Relaxed surfaces of HfPd2Ag2 (Cmcm)

Miller indices refer to the conventional cell with roughly a = 4.0 Å, b = 20.2 Å, c = 4.0 Å. A slab's termination, or an adsorbate's site, needn't be the most stable one. Unless it was free, the lattice is the bulk crystal's, which may come from another functional.

A (010) slab (4 Ag, 2 Hf and 4 Pd atoms), relaxed in PBEsol:
10
Lattice="3.9333 0 0 0 3.9381 0 0 0 23.3721" pbc="T T F"
Ag 0.983 0 7.545
Ag 2.95 1.969 7.544
Pd 2.95 0 9.613
Hf 0.983 1.969 9.754
Pd 0.983 0 11.686
Pd 2.95 1.969 11.686
Hf 2.95 0 13.618
Pd 0.983 1.969 13.759
Ag 0.983 0 15.828
Ag 2.95 1.969 15.827
